Relaxed point defects in BeCu2SiTe4 (I-42m)

Each is one defect in a periodic cell, named by the atoms that it adds and removes. Nearby atoms may have rearranged, and its site needn't be the most stable one. Unless it was free, the lattice is the bulk crystal's, which may come from another functional.

One interstitial H atom (Be6Cu12HSi6Te24, charge +1), loosely relaxed in r2SCAN:
49
Lattice="2.9052 -8.7155 -5.9492 2.9052 8.7155 -5.9492 8.7155 -2.9052 5.9492" pbc="T T T"
Cu 5.862 -2.901 -8.898
Cu 5.748 2.848 -8.776
Te 7.37 -4.315 -7.429
Te 4.361 -1.514 -7.405
Te 10.155 -1.472 -7.414
Te 7.345 1.457 -7.36
Te 4.313 4.346 -7.385
Si 5.947 -5.865 -6.001
Be 8.764 -2.905 -5.913
Si 5.818 -0.02 -5.908
Si 11.626 0.009 -5.928
Be 2.924 2.891 -5.891
Be 8.754 2.901 -5.881
Si 5.856 5.792 -5.907
Be 2.951 8.692 -5.912
Te 4.48 -4.283 -4.513
Te 7.359 -7.288 -4.422
Te 10.188 -4.328 -4.449
Te 7.298 -1.52 -4.439
Te 13.103 -1.509 -4.444
Te 4.371 1.477 -4.43
Te 10.153 1.45 -4.417
Te 7.336 4.326 -4.43
Te 4.377 7.282 -4.445
H 3.469 -5.789 -4.26
Cu 5.834 -8.699 -2.962
Cu 11.618 2.918 -2.956
Cu 8.79 -5.803 -2.933
Cu 11.645 -2.932 -2.911
Cu 2.951 -0.006 -2.937
Cu 8.729 -0.045 -2.933
Cu 5.87 2.892 -2.941
Cu 5.869 -2.904 -2.84
Te 1.458 1.408 -1.453
Te 10.252 -7.249 -1.436
Te 7.283 -4.43 -1.424
Te 4.418 -1.415 -1.42
Te 10.235 -1.436 -1.435
Te 7.265 1.398 -1.449
Te 10.224 4.402 -1.45
Be 11.61 -5.781 0.018
Si 8.751 -2.916 0.042
Si 8.753 2.893 0.019
Be 5.869 -0.012 0.058
Te 10.229 -4.389 1.528
Te 7.287 -1.431 1.527
Te 10.236 1.435 1.515
Cu 5.834 -2.888 3.009
Cu 8.773 0.003 3.011

One interstitial H atom (Be6Cu12HSi6Te24, charge -1), loosely relaxed in r2SCAN:
49
Lattice="2.9052 -8.7155 -5.9492 2.9052 8.7155 -5.9492 8.7155 -2.9052 5.9492" pbc="T T T"
Cu 5.86 -2.882 -8.917
Te 4.317 -1.482 -7.469
Te 10.147 -1.462 -7.466
Te 4.319 4.321 -7.459
Te 7.312 -4.329 -7.432
Te 7.303 1.502 -7.437
Si 5.815 -5.831 -5.972
Be 8.715 -2.867 -5.972
Si 5.806 -0.001 -5.982
Be 2.925 2.893 -5.965
Si 5.799 5.78 -5.952
Be 8.704 2.913 -5.911
Te 7.332 -7.254 -4.477
Te 4.355 -4.317 -4.499
Te 10.075 -4.191 -4.455
Te 7.286 -1.478 -4.514
Te 13.124 -1.451 -4.49
Te 4.328 1.471 -4.504
Te 10.175 1.503 -4.47
Te 4.357 7.299 -4.477
Te 7.309 4.352 -4.446
Cu 5.832 -8.677 -2.999
Cu 2.927 -5.778 -2.992
Cu 5.811 -2.883 -2.978
Cu 11.636 -2.852 -2.987
Cu 2.907 0.007 -2.974
Cu 8.743 -0.015 -3.041
Cu 5.791 2.919 -3.016
Cu 8.703 -5.706 -2.945
Cu 11.58 2.973 -2.905
Cu 8.791 5.785 -2.912
Te 7.157 1.329 -1.597
Te 10.216 -7.202 -1.509
Te 4.366 -1.44 -1.473
Te 10.191 -1.411 -1.483
Te 7.189 -4.369 -1.445
Te 1.408 1.369 -1.448
Te 10.1 4.293 -1.342
Si 8.727 -8.7 -0.025
Be 11.617 -5.798 -0.005
Si 8.713 -2.897 0.012
Be 5.811 -0.017 -0.03
Be 11.557 5.73 -0.026
Si 8.32 2.505 0.351
H 7.485 1.674 1.292
Te 10.19 -4.386 1.484
Te 7.26 -1.412 1.496
Te 10.326 1.358 1.51
Cu 8.79 -0.005 3.01

One interstitial H atom (Be6Cu12HSi6Te24, charge -3), loosely relaxed in r2SCAN:
49
Lattice="2.9052 -8.7155 -5.9492 2.9052 8.7155 -5.9492 8.7155 -2.9052 5.9492" pbc="T T T"
Cu 5.866 -2.856 -8.903
Te 10.174 -1.422 -7.463
Te 4.358 4.341 -7.456
Te 7.348 -4.291 -7.437
Te 4.322 -1.494 -7.402
Te 7.337 1.529 -7.409
Si 5.832 -5.813 -5.99
Be 8.757 -2.801 -6.002
Si 5.836 0.029 -5.969
Be 2.98 2.928 -5.995
Be 8.711 2.934 -5.92
Si 11.664 0.04 -5.779
Si 5.799 5.792 -5.759
Te 7.331 -7.254 -4.476
Te 4.36 -4.315 -4.491
Te 10.079 -4.124 -4.461
Te 7.318 -1.451 -4.505
Te 4.339 1.49 -4.497
Te 13.306 -1.604 -4.444
Te 10.029 1.663 -4.441
Te 7.443 4.22 -4.418
Te 4.214 7.465 -4.44
Cu 5.826 -8.667 -2.994
Cu 2.947 -5.785 -2.977
Cu 8.732 -5.705 -2.99
Cu 5.82 -2.861 -2.994
Cu 11.689 -2.852 -2.958
Cu 2.926 -0.001 -2.981
Cu 8.732 0.042 -2.999
Cu 5.821 2.912 -2.988
Cu 11.569 2.964 -2.883
Cu 8.785 5.774 -2.9
Te 10.232 -7.177 -1.502
Te 7.218 -4.353 -1.472
Te 10.227 -1.378 -1.494
Te 7.146 1.333 -1.508
Te 1.427 1.387 -1.473
Te 4.36 -1.457 -1.448
Te 10.118 4.312 -1.316
Be 11.61 -5.807 0.004
Si 8.729 -2.88 -0.001
Be 5.785 -0.042 -0.02
Be 11.57 5.738 -0.027
Si 8.388 2.575 0.364
H 7.576 1.774 1.357
Te 10.182 -4.389 1.497
Te 7.259 -1.416 1.508
Te 10.383 1.349 1.504
Cu 8.793 0.021 2.991

One interstitial H atom (Be6Cu12HSi6Te24, charge -2, atomic moments summing to 0.5 μB), loosely relaxed in r2SCAN:
49
Lattice="2.9052 -8.7155 -5.9492 2.9052 8.7155 -5.9492 8.7155 -2.9052 5.9492" pbc="T T T"
Cu 5.856 -2.879 -8.921
Te 4.316 -1.475 -7.479
Te 7.306 -4.326 -7.42
Te 10.138 -1.47 -7.449
Te 7.304 1.502 -7.45
Te 4.313 4.315 -7.443
Be 8.707 -2.873 -5.965
Si 5.805 0.001 -5.994
Be 2.919 2.885 -5.96
Si 5.804 5.782 -5.957
Si 5.823 -5.826 -5.88
Te 7.399 -7.332 -4.469
Te 4.274 -4.245 -4.495
Te 10.064 -4.197 -4.451
Te 7.284 -1.478 -4.514
Te 13.131 -1.456 -4.506
Te 4.328 1.471 -4.504
Te 10.172 1.512 -4.482
Te 7.315 4.348 -4.454
Te 4.349 7.301 -4.49
Cu 5.832 -8.687 -3.002
Cu 2.918 -5.772 -2.998
Cu 5.799 -2.886 -2.986
Cu 11.636 -2.849 -3.002
Cu 2.911 -0.001 -2.977
Cu 8.755 -0.02 -3.049
Cu 5.784 2.931 -3.017
Cu 8.691 -5.718 -2.938
Cu 11.594 2.976 -2.916
Te 7.152 1.324 -1.608
Te 10.222 -7.201 -1.507
Te 4.37 -1.441 -1.47
Te 10.193 -1.416 -1.476
Te 7.192 -4.354 -1.448
Te 1.434 1.378 -1.447
Te 10.118 4.307 -1.364
Be 11.572 5.742 -0.065
Si 8.731 -8.695 -0.031
Be 5.805 -5.795 0.009
Be 11.614 -5.795 -0.013
Be 5.801 -0.026 -0.037
Si 8.713 -2.893 0.096
Si 8.313 2.492 0.349
H 7.498 1.686 1.299
Te 10.266 -4.46 1.486
Te 7.182 -1.338 1.494
Te 10.325 1.345 1.517
Cu 5.886 -2.916 3.028
Cu 8.78 -0.025 3.018

One interstitial H atom (Be6Cu12HSi6Te24, atomic moments summing to 0.6 μB), loosely relaxed in r2SCAN:
49
Lattice="2.9052 -8.7155 -5.9492 2.9052 8.7155 -5.9492 8.7155 -2.9052 5.9492" pbc="T T T"
Cu 5.867 -2.912 -8.884
Cu 5.781 2.911 -8.842
Te 7.354 -4.348 -7.404
Te 4.353 -1.499 -7.42
Te 10.163 -1.511 -7.384
Te 7.347 1.481 -7.404
Te 4.322 4.328 -7.366
Si 5.941 -5.886 -5.87
Be 8.747 -2.938 -5.919
Si 5.828 -0.01 -5.934
Si 11.641 -0.002 -5.929
Be 2.918 2.88 -5.889
Be 8.761 2.899 -5.903
Te 4.361 -4.12 -4.5
Te 7.46 -7.396 -4.41
H 3.368 -5.614 -4.396
Te 10.178 -4.35 -4.447
Te 7.303 -1.514 -4.449
Te 13.107 -1.524 -4.442
Te 10.156 1.442 -4.429
Te 4.372 1.467 -4.431
Te 7.348 4.325 -4.438
Te 4.386 7.283 -4.428
Cu 11.636 2.887 -2.952
Cu 5.875 -8.717 -2.938
Cu 8.786 -5.827 -2.923
Cu 11.624 -2.927 -2.923
Cu 2.939 -0.015 -2.944
Cu 8.727 -0.038 -2.937
Cu 5.867 2.901 -2.949
Cu 5.884 -2.891 -2.832
Te 7.261 1.4 -1.455
Te 10.262 -7.251 -1.425
Te 7.288 -4.43 -1.43
Te 4.424 -1.41 -1.421
Te 10.221 -1.439 -1.429
Te 1.465 1.398 -1.443
Te 10.246 4.383 -1.449
Be 11.574 -5.747 0.024
Si 2.956 -2.916 0.041
Be 0.066 -0.022 0.026
Si 8.756 2.883 0.016
Si 8.742 -2.916 0.085
Be 5.883 -0.04 0.056
Te 10.24 -4.418 1.526
Te 7.256 -1.406 1.52
Te 10.235 1.424 1.525
Cu 5.858 -2.902 3.016
Cu 8.769 -0.016 3.02
